Relaxed surfaces of NFY2Se2Mg (P21/m)

Miller indices refer to the conventional cell with roughly a = 6.8 Å, b = 3.9 Å, c = 10.2 Å, beta = 102.7°. A slab's termination, or an adsorbate's site, needn't be the most stable one. Unless it was free, the lattice is the bulk crystal's, which may come from another functional.

A (100) slab (4 F, 4 Mg, 4 N, 8 Se and 8 Y atoms), relaxed in r2SCAN+rVV10:
28
Lattice="3.8746 0 0 0 10.0929 0 0 0 29.7779" pbc="T T F"
F 2.906 0.294 7.54
Y 0.969 1.123 8.307
Se 2.906 3.221 8.825
Mg 0.969 4.698 10.067
N 0.969 0.537 10.315
Se 2.906 6.467 10.586
Y 2.906 1.379 11.315
Y 0.969 8.657 11.439
Se 0.969 3.484 12.44
N 2.906 9.52 12.362
Mg 2.906 5.365 13.092
Se 0.969 7.086 14.03
Y 2.906 9.203 14.469
F 2.906 1.497 14.564
F 0.969 0.019 15.214
Y 0.969 2.405 15.309
Se 2.906 4.523 15.747
Mg 0.969 6.243 16.686
Se 2.906 8.124 17.338
N 0.969 2.088 17.416
Y 2.906 2.951 18.339
Y 0.969 0.137 18.463
Se 0.969 5.141 19.192
N 2.906 0.979 19.463
Mg 2.906 6.911 19.711
Se 0.969 8.388 20.952
Y 2.906 0.393 21.471
F 0.969 1.222 22.238
